Relaxed structures from a DFT study of the Ge vacancy at the 90° Shockley partial in Ge (Fd-3m)

They can include metastable forms and reference structures, such as a clean host or a free molecule. Learned potentials proposed many of the starting structures, and made any amorphous part.

The defect in the dipole's cell (Ge575), relaxed in r2SCAN:
575
Lattice="19.6782 -19.7375 0.0104 21.9969 19.7375 -0.0297 0 0 16.0607" pbc="T T T"
Ge 20.503 -16.853 0.019
Ge 22.786 -16.015 0.016
Ge 15.728 -13.566 0.015
Ge 22.695 -13.556 0.009
Ge 18.047 -12.737 0.016
Ge 24.976 -12.69 0.003
Ge 10.994 -10.298 0.023
Ge 18.013 -10.269 0.012
Ge 24.953 -10.246 -0.001
Ge 20.338 -9.449 0.007
Ge 20.371 -6.985 0.006
Ge 15.725 -6.159 0.003
Ge 22.696 -6.16 -0.002
Ge 29.584 -6.189 0.012
Ge 8.608 -6.144 0.02
Ge 8.527 -3.668 0.005
Ge 15.83 -3.689 0.001
Ge 22.803 -3.695 -0.002
Ge 29.615 -3.742 0.021
Ge 3.829 -2.877 0.03
Ge 18.203 -2.877 -0.002
Ge 18.52 -0.424 0.003
Ge 1.129 0.417 0.039
Ge 35.52 2.817 0.006
Ge 7.676 2.92 -0.006
Ge 21.151 2.878 -0.013
Ge 14.362 3.021 0.011
Ge 30.614 3.588 0.037
Ge 23.498 3.711 -0.013
Ge 37.822 3.704 -0.001
Ge 16.665 3.767 -0.007
Ge 30.637 6.091 0.014
Ge 16.734 6.204 -0.007
Ge 32.987 6.934 -0.008
Ge 25.948 6.978 0.005
Ge 25.99 9.448 0.035
Ge 14.504 10.252 -0.008
Ge 21.369 10.283 -0.013
Ge 28.317 10.26 0.032
Ge 14.451 12.683 0.047
Ge 21.325 12.735 0.003
Ge 28.287 12.739 0.01
Ge 23.629 13.56 0.001
Ge 23.524 16.022 -0.002
Ge 18.905 16.822 -0.015
Ge 3.494 -0.413 0.088
Ge 7.951 0.451 0.075
Ge 31.928 -2.986 0.151
Ge 13.925 0.643 0.271
Ge 32.486 -0.643 0.682
Ge 11.605 0.65 1.303
Ge 34.797 -0.637 1.724
Ge 11.045 3.003 1.837
Ge 12.191 -6.084 1.949
Ge 12.231 -3.578 1.878
Ge 24.337 0.41 1.927
Ge 8.723 7.071 1.931
Ge 17.042 -16.861 2.025
Ge 19.337 -16.018 2.028
Ge 19.23 -13.558 2.02
Ge 26.128 -13.523 1.995
Ge 14.494 -12.796 2.022
Ge 21.535 -12.731 2.015
Ge 14.486 -10.299 2.018
Ge 21.502 -10.272 2.011
Ge 28.395 -10.245 1.972
Ge 16.828 -9.464 2.023
Ge 30.716 -9.493 1.988
Ge 9.831 -9.438 2.039
Ge 23.807 -9.436 2.008
Ge 30.696 -7.074 2.002
Ge 16.868 -6.984 2.023
Ge 23.835 -6.981 2.006
Ge 9.838 -6.928 2.023
Ge 19.215 -6.17 2.015
Ge 26.145 -6.159 1.996
Ge 5.031 -3.692 2.044
Ge 19.324 -3.702 2.017
Ge 26.236 -3.7 1.998
Ge 35.232 -3.027 2.007
Ge 21.673 -2.872 2.003
Ge 28.551 -2.905 2.037
Ge 7.352 -2.828 2.05
Ge 14.675 -2.816 1.986
Ge 21.965 -0.416 1.981
Ge 28.804 -0.441 1.956
Ge 17.49 0.425 2.033
Ge 39.367 0.409 1.993
Ge 4.266 2.888 2.016
Ge 17.721 2.882 2.007
Ge 24.656 2.862 1.982
Ge 34.165 3.529 2.003
Ge 27.049 3.648 1.988
Ge 20.042 3.708 1.999
Ge 6.512 3.771 1.979
Ge 13.275 3.899 1.991
Ge 27.122 6.13 2.001
Ge 34.148 6.052 1.997
Ge 20.148 6.166 1.993
Ge 13.307 6.304 2.002
Ge 29.483 6.921 2.044
Ge 15.619 7.032 2.002
Ge 22.469 6.993 1.986
Ge 29.503 9.425 2.036
Ge 15.626 9.46 2.012
Ge 22.503 9.454 2.008
Ge 17.917 10.274 1.989
Ge 24.822 10.276 2.034
Ge 17.878 12.718 2.004
Ge 24.792 12.744 2.019
Ge 20.164 13.55 2.016
Ge 27.112 13.576 2.018
Ge 20.057 16 1.999
Ge 22.335 16.842 2.003
Ge 22.017 19.305 2.008
Ge 32.987 -6.286 2.097
Ge 15.176 -0.385 2.082
Ge 4.669 0.435 2.093
Ge 31.702 2.766 2.115
Ge 32.965 -3.862 2.158
Ge 7.083 -0.356 2.199
Ge 31.101 0.356 2.413
Ge 11.738 -0.358 3.607
Ge 35.764 0.346 3.828
Ge 11.125 -2.766 3.912
Ge 38.178 -0.452 3.946
Ge 27.662 0.388 3.938
Ge 9.889 3.854 3.859
Ge 9.876 6.279 3.915
Ge 20.511 -16.853 4.034
Ge 22.792 -16.011 4.033
Ge 15.72 -13.585 4.023
Ge 22.691 -13.558 4.022
Ge 18.042 -12.751 4.024
Ge 24.981 -12.726 4.013
Ge 10.982 -10.306 4.048
Ge 18.015 -10.283 4.023
Ge 24.947 -10.28 4.01
Ge 20.339 -9.459 4.018
Ge 27.244 -9.461 3.99
Ge 13.316 -9.431 4.021
Ge 20.374 -6.996 4.017
Ge 27.24 -7.031 4.003
Ge 13.342 -6.926 3.992
Ge 29.553 -6.305 4.007
Ge 22.695 -6.164 4.013
Ge 8.672 -6.059 4.041
Ge 15.706 -6.132 4.028
Ge 29.576 -3.899 4.021
Ge 36.344 -3.78 4.043
Ge 22.8 -3.705 4.007
Ge 15.784 -3.65 4.034
Ge 8.665 -3.537 4.03
Ge 3.797 -2.892 4.04
Ge 18.179 -2.864 4.025
Ge 25.121 -2.876 4.005
Ge 3.474 -0.426 4.041
Ge 25.346 -0.415 3.98
Ge 1.147 0.419 4.018
Ge 20.87 0.418 4.024
Ge 28.154 2.822 4.041
Ge 35.483 2.819 3.982
Ge 14.295 2.907 3.975
Ge 21.162 2.873 4.005
Ge 7.623 3.017 4.013
Ge 16.607 3.711 4.01
Ge 23.512 3.697 3.988
Ge 37.805 3.682 3.992
Ge 16.705 6.164 4.01
Ge 23.615 6.161 3.988
Ge 32.985 6.923 4.02
Ge 19.016 6.977 4.005
Ge 25.957 6.98 4.006
Ge 12.165 7.072 4.006
Ge 19.043 9.43 3.995
Ge 12.169 9.49 4.015
Ge 25.987 9.459 4.044
Ge 14.487 10.241 4.035
Ge 21.343 10.256 4.022
Ge 28.324 10.291 4.035
Ge 21.31 12.711 4.028
Ge 28.328 12.788 4.023
Ge 16.737 13.514 4.027
Ge 23.611 13.542 4.029
Ge 23.502 16.001 4.011
Ge 18.916 16.826 4.017
Ge 18.498 -0.411 4.08
Ge 14.032 0.446 4.06
Ge 30.629 6.084 4.091
Ge 14.464 12.662 4.073
Ge 31.807 -3.005 4.179
Ge 30.6 3.578 4.154
Ge 8.046 0.627 4.302
Ge 31.239 -0.652 4.716
Ge 10.356 0.638 5.342
Ge 28.916 -0.641 5.746
Ge 39.35 0.406 5.947
Ge 10.923 2.98 5.867
Ge 17.014 -16.866 6.035
Ge 19.318 -16.03 6.038
Ge 19.219 -13.567 6.036
Ge 26.125 -13.509 6.036
Ge 14.544 -12.744 6.031
Ge 21.526 -12.742 6.031
Ge 14.517 -10.265 6.02
Ge 21.492 -10.283 6.028
Ge 28.396 -10.255 5.996
Ge 23.799 -9.456 6.018
Ge 30.7 -9.461 6.032
Ge 16.852 -9.448 6.028
Ge 16.884 -6.978 6.023
Ge 23.818 -7.006 6.021
Ge 30.69 -7.04 6.04
Ge 9.828 -6.943 6.046
Ge 19.227 -6.167 6.023
Ge 26.124 -6.2 6.013
Ge 12.18 -6.095 6.016
Ge 26.184 -3.762 6.016
Ge 5.009 -3.719 6.037
Ge 19.338 -3.704 6.02
Ge 12.213 -3.592 5.987
Ge 28.489 -3.02 6.004
Ge 21.686 -2.873 6.017
Ge 35.18 -2.927 6.029
Ge 7.31 -2.827 6.025
Ge 34.894 -0.457 5.952
Ge 21.982 -0.418 6.025
Ge 24.312 0.435 6.011
Ge 4.27 2.897 6.031
Ge 17.706 2.872 6.02
Ge 24.622 2.895 6.021
Ge 13.233 3.742 5.992
Ge 20.034 3.703 6.006
Ge 26.995 3.7 6.026
Ge 34.31 3.662 6.028
Ge 6.522 3.791 6.042
Ge 34.221 6.139 6.02
Ge 13.269 6.187 5.997
Ge 20.149 6.166 6.019
Ge 27.084 6.172 6.039
Ge 8.737 7.048 5.951
Ge 15.576 6.987 6.017
Ge 22.48 6.983 5.995
Ge 15.622 9.425 6.04
Ge 17.933 10.233 6.021
Ge 17.892 12.675 6.018
Ge 24.775 12.713 6.041
Ge 27.09 13.55 6.027
Ge 20.073 15.97 6.032
Ge 22.341 16.839 6.021
Ge 22.034 19.31 5.988
Ge 9.796 -9.448 6.063
Ge 32.992 -6.27 6.086
Ge 32.961 -3.848 6.139
Ge 14.626 -2.817 6.066
Ge 6.8 -0.387 6.132
Ge 4.497 0.426 6.074
Ge 17.317 0.428 6.088
Ge 31.985 2.799 6.141
Ge 29.442 6.966 6.065
Ge 22.448 9.447 6.07
Ge 29.437 9.451 6.074
Ge 24.78 10.241 6.054
Ge 20.188 13.49 6.07
Ge 14.891 -0.349 6.199
Ge 32.615 0.386 6.433
Ge 10.223 -0.393 7.622
Ge 27.945 0.351 7.848
Ge 10.842 -2.808 7.919
Ge 36.043 0.376 7.926
Ge 9.893 3.842 7.909
Ge 20.501 -16.856 8.047
Ge 22.785 -16.018 8.045
Ge 15.729 -13.564 8.045
Ge 22.693 -13.558 8.039
Ge 18.049 -12.736 8.045
Ge 24.975 -12.693 8.034
Ge 18.017 -10.268 8.041
Ge 24.952 -10.248 8.03
Ge 13.33 -9.456 8.03
Ge 20.341 -9.449 8.036
Ge 27.256 -9.431 8.004
Ge 13.368 -6.968 8.005
Ge 20.372 -6.984 8.036
Ge 27.274 -6.989 8.021
Ge 15.724 -6.161 8.033
Ge 22.698 -6.161 8.03
Ge 29.584 -6.19 8.043
Ge 36.333 -3.806 8.011
Ge 8.515 -3.675 8.035
Ge 15.827 -3.691 8.032
Ge 22.804 -3.696 8.03
Ge 18.2 -2.88 8.028
Ge 25.136 -2.869 8.021
Ge 18.517 -0.426 8.034
Ge 25.517 -0.42 7.953
Ge 38.346 -0.445 7.989
Ge 20.85 0.416 8.01
Ge 28.199 2.82 7.988
Ge 35.522 2.816 8.036
Ge 7.675 2.917 8.025
Ge 21.148 2.871 8.019
Ge 14.358 3.015 8.04
Ge 23.478 3.726 8.028
Ge 37.824 3.706 8.028
Ge 16.659 3.761 8.024
Ge 16.72 6.195 8.02
Ge 9.87 6.264 7.961
Ge 32.985 6.933 8.025
Ge 12.172 7.038 8.002
Ge 19.017 7.011 8.024
Ge 25.9 6.992 8.044
Ge 12.181 9.458 8.012
Ge 19.15 9.459 8.014
Ge 14.489 10.251 8.05
Ge 28.263 12.729 8.046
Ge 16.745 13.496 8.019
Ge 23.513 16.005 8.03
Ge 18.909 16.82 8.022
Ge 10.989 -10.299 8.057
Ge 8.594 -6.153 8.052
Ge 29.616 -3.744 8.053
Ge 3.821 -2.892 8.061
Ge 3.488 -0.423 8.117
Ge 1.126 0.411 8.066
Ge 7.947 0.446 8.105
Ge 30.613 3.588 8.071
Ge 30.634 6.092 8.052
Ge 23.553 6.204 8.063
Ge 28.21 10.253 8.096
Ge 21.35 12.57 8.077
Ge 14.452 12.684 8.083
Ge 23.604 13.535 8.055
Ge 31.928 -2.987 8.182
Ge 25.812 9.461 8.156
Ge 13.921 0.638 8.301
Ge 21.553 10.037 8.31
Ge 32.486 -0.644 8.712
Ge 11.603 0.646 9.333
Ge 34.797 -0.637 9.754
Ge 12.226 -3.581 9.907
Ge 11.047 3.002 9.868
Ge 22.401 7.345 9.943
Ge 19.23 -13.557 10.049
Ge 26.126 -13.525 10.027
Ge 21.535 -12.732 10.045
Ge 14.491 -10.298 10.045
Ge 21.501 -10.272 10.041
Ge 28.388 -10.246 10.008
Ge 30.706 -9.493 10.026
Ge 23.807 -9.438 10.039
Ge 30.694 -7.075 10.035
Ge 23.835 -6.983 10.037
Ge 19.216 -6.169 10.045
Ge 26.146 -6.165 10.029
Ge 12.188 -6.086 9.978
Ge 19.324 -3.699 10.048
Ge 26.238 -3.709 10.031
Ge 35.231 -3.026 10.038
Ge 21.673 -2.871 10.034
Ge 14.672 -2.818 10.017
Ge 21.965 -0.412 10.013
Ge 28.806 -0.445 9.986
Ge 24.334 0.421 9.961
Ge 39.368 0.416 10.021
Ge 4.264 2.887 10.044
Ge 17.727 2.885 10.034
Ge 24.646 2.884 10.015
Ge 34.168 3.529 10.032
Ge 20.046 3.717 10.021
Ge 27.041 3.664 10.018
Ge 6.511 3.769 10.009
Ge 13.278 3.899 10.022
Ge 27.098 6.147 10.031
Ge 34.151 6.052 10.027
Ge 20.204 6.185 10.002
Ge 13.308 6.304 10.034
Ge 15.623 7.034 10.032
Ge 8.721 7.069 9.963
Ge 15.659 9.46 10.049
Ge 17.973 10.26 10.014
Ge 17.902 12.707 10.034
Ge 20.202 13.518 10.039
Ge 20.066 15.981 10.025
Ge 22.336 16.843 10.034
Ge 22.015 19.308 10.038
Ge 17.042 -16.856 10.054
Ge 19.338 -16.016 10.056
Ge 14.497 -12.796 10.052
Ge 16.833 -9.463 10.051
Ge 9.813 -9.439 10.064
Ge 16.869 -6.983 10.053
Ge 9.831 -6.931 10.052
Ge 32.985 -6.285 10.128
Ge 5.017 -3.702 10.077
Ge 28.552 -2.908 10.068
Ge 7.344 -2.836 10.08
Ge 15.176 -0.387 10.111
Ge 4.666 0.433 10.12
Ge 17.489 0.425 10.062
Ge 31.706 2.764 10.145
Ge 29.466 6.922 10.074
Ge 29.472 9.427 10.059
Ge 24.765 12.709 10.066
Ge 27.094 13.559 10.055
Ge 32.964 -3.861 10.19
Ge 7.078 -0.361 10.229
Ge 24.443 10.239 10.175
Ge 31.102 0.355 10.444
Ge 11.742 -0.357 11.638
Ge 21.682 10.189 11.781
Ge 11.126 -2.765 11.942
Ge 35.763 0.347 11.857
Ge 9.892 3.855 11.889
Ge 9.878 6.279 11.947
Ge 23.557 6.282 11.926
Ge 24.979 -12.727 12.045
Ge 24.942 -10.281 12.042
Ge 20.339 -9.459 12.048
Ge 27.238 -9.463 12.023
Ge 13.321 -9.43 12.043
Ge 20.374 -6.995 12.047
Ge 27.239 -7.035 12.035
Ge 13.343 -6.925 12.02
Ge 29.551 -6.305 12.038
Ge 22.695 -6.164 12.042
Ge 22.8 -3.703 12.038
Ge 25.122 -2.877 12.032
Ge 25.347 -0.415 12.006
Ge 38.178 -0.448 11.968
Ge 1.148 0.423 12.049
Ge 27.662 0.39 11.964
Ge 35.484 2.82 12.012
Ge 14.304 2.913 12.006
Ge 21.165 2.89 12.027
Ge 7.624 3.018 12.043
Ge 16.619 3.721 12.036
Ge 37.805 3.684 12.022
Ge 23.489 3.772 11.992
Ge 16.726 6.177 12.034
Ge 32.986 6.922 12.045
Ge 19.046 7 11.998
Ge 25.929 7.011 12.029
Ge 12.169 7.073 12.037
Ge 12.175 9.491 12.044
Ge 19.239 9.451 11.955
Ge 25.94 9.491 12.021
Ge 21.344 12.651 12.04
Ge 16.743 13.512 12.044
Ge 23.506 16.029 12.049
Ge 18.914 16.833 12.029
Ge 20.51 -16.851 12.064
Ge 22.792 -16.011 12.063
Ge 15.721 -13.583 12.053
Ge 22.689 -13.558 12.053
Ge 18.043 -12.751 12.055
Ge 10.989 -10.305 12.064
Ge 18.016 -10.282 12.052
Ge 8.675 -6.056 12.071
Ge 15.707 -6.131 12.058
Ge 29.575 -3.899 12.052
Ge 36.345 -3.781 12.072
Ge 15.784 -3.648 12.064
Ge 8.665 -3.535 12.06
Ge 3.804 -2.881 12.074
Ge 18.179 -2.86 12.055
Ge 3.477 -0.418 12.074
Ge 18.499 -0.404 12.11
Ge 14.037 0.449 12.089
Ge 20.87 0.426 12.053
Ge 28.154 2.823 12.062
Ge 30.63 6.083 12.112
Ge 14.498 10.242 12.057
Ge 28.305 10.3 12.053
Ge 14.468 12.663 12.1
Ge 28.329 12.791 12.051
Ge 23.607 13.579 12.051
Ge 31.806 -3.004 12.21
Ge 30.6 3.578 12.179
Ge 8.047 0.628 12.331
Ge 31.239 -0.652 12.747
Ge 10.36 0.64 13.371
Ge 28.915 -0.64 13.773
Ge 10.927 2.983 13.896
Ge 14.516 -10.265 14.048
Ge 28.396 -10.255 14.025
Ge 23.795 -9.456 14.049
Ge 26.123 -6.201 14.042
Ge 12.185 -6.092 14.045
Ge 26.183 -3.762 14.044
Ge 12.216 -3.588 14.017
Ge 28.487 -3.019 14.033
Ge 21.686 -2.868 14.045
Ge 34.895 -0.456 13.982
Ge 39.349 0.408 13.976
Ge 24.309 0.451 14.022
Ge 17.712 2.879 14.048
Ge 24.618 2.92 14.019
Ge 13.24 3.746 14.021
Ge 20.04 3.713 14.036
Ge 26.997 3.702 14.043
Ge 34.221 6.14 14.047
Ge 13.281 6.192 14.026
Ge 20.16 6.178 14.021
Ge 27.088 6.171 14.041
Ge 8.738 7.05 13.982
Ge 15.596 6.992 14.041
Ge 22.485 7.009 14.016
Ge 15.667 9.43 14.037
Ge 22.499 9.477 14.01
Ge 18.003 10.238 13.98
Ge 17.899 12.678 14.034
Ge 24.786 12.725 14.049
Ge 20.18 13.53 14.039
Ge 20.072 15.996 14.039
Ge 22.036 19.323 14.022
Ge 17.012 -16.865 14.065
Ge 19.317 -16.03 14.07
Ge 19.219 -13.568 14.066
Ge 26.126 -13.508 14.066
Ge 14.545 -12.744 14.061
Ge 21.525 -12.743 14.062
Ge 21.49 -10.283 14.059
Ge 30.7 -9.46 14.058
Ge 9.819 -9.445 14.073
Ge 16.851 -9.448 14.057
Ge 16.885 -6.977 14.053
Ge 23.816 -7.006 14.051
Ge 30.69 -7.039 14.07
Ge 9.836 -6.939 14.073
Ge 32.992 -6.269 14.11
Ge 19.228 -6.166 14.052
Ge 5.016 -3.711 14.07
Ge 19.339 -3.702 14.05
Ge 35.179 -2.926 14.055
Ge 7.316 -2.822 14.058
Ge 14.629 -2.813 14.097
Ge 21.982 -0.411 14.054
Ge 4.501 0.435 14.106
Ge 17.32 0.434 14.12
Ge 4.27 2.903 14.061
Ge 34.309 3.663 14.057
Ge 6.523 3.794 14.072
Ge 29.447 6.967 14.083
Ge 29.473 9.454 14.067
Ge 24.833 10.25 14.086
Ge 27.101 13.56 14.059
Ge 22.343 16.858 14.053
Ge 32.961 -3.847 14.169
Ge 6.803 -0.382 14.163
Ge 14.895 -0.345 14.229
Ge 31.985 2.799 14.168
Ge 32.615 0.386 14.463
Ge 10.228 -0.389 15.651
Ge 10.849 -2.803 15.95
Ge 27.944 0.351 15.874
Ge 9.894 3.844 15.938
Ge 27.257 -9.428 16.034
Ge 13.37 -6.967 16.036
Ge 36.333 -3.805 16.036
Ge 25.133 -2.864 16.043
Ge 25.515 -0.412 15.972
Ge 38.344 -0.443 16.018
Ge 20.854 0.424 16.042
Ge 36.041 0.378 15.956
Ge 28.199 2.82 16.01
Ge 23.606 6.173 16.036
Ge 9.874 6.266 15.989
Ge 12.177 7.039 16.029
Ge 19.041 7.005 16.037
Ge 12.192 9.459 16.027
Ge 19.07 9.455 16.039
Ge 16.741 13.496 16.036
Ge 13.333 -9.455 16.059
Ge 27.274 -6.986 16.051
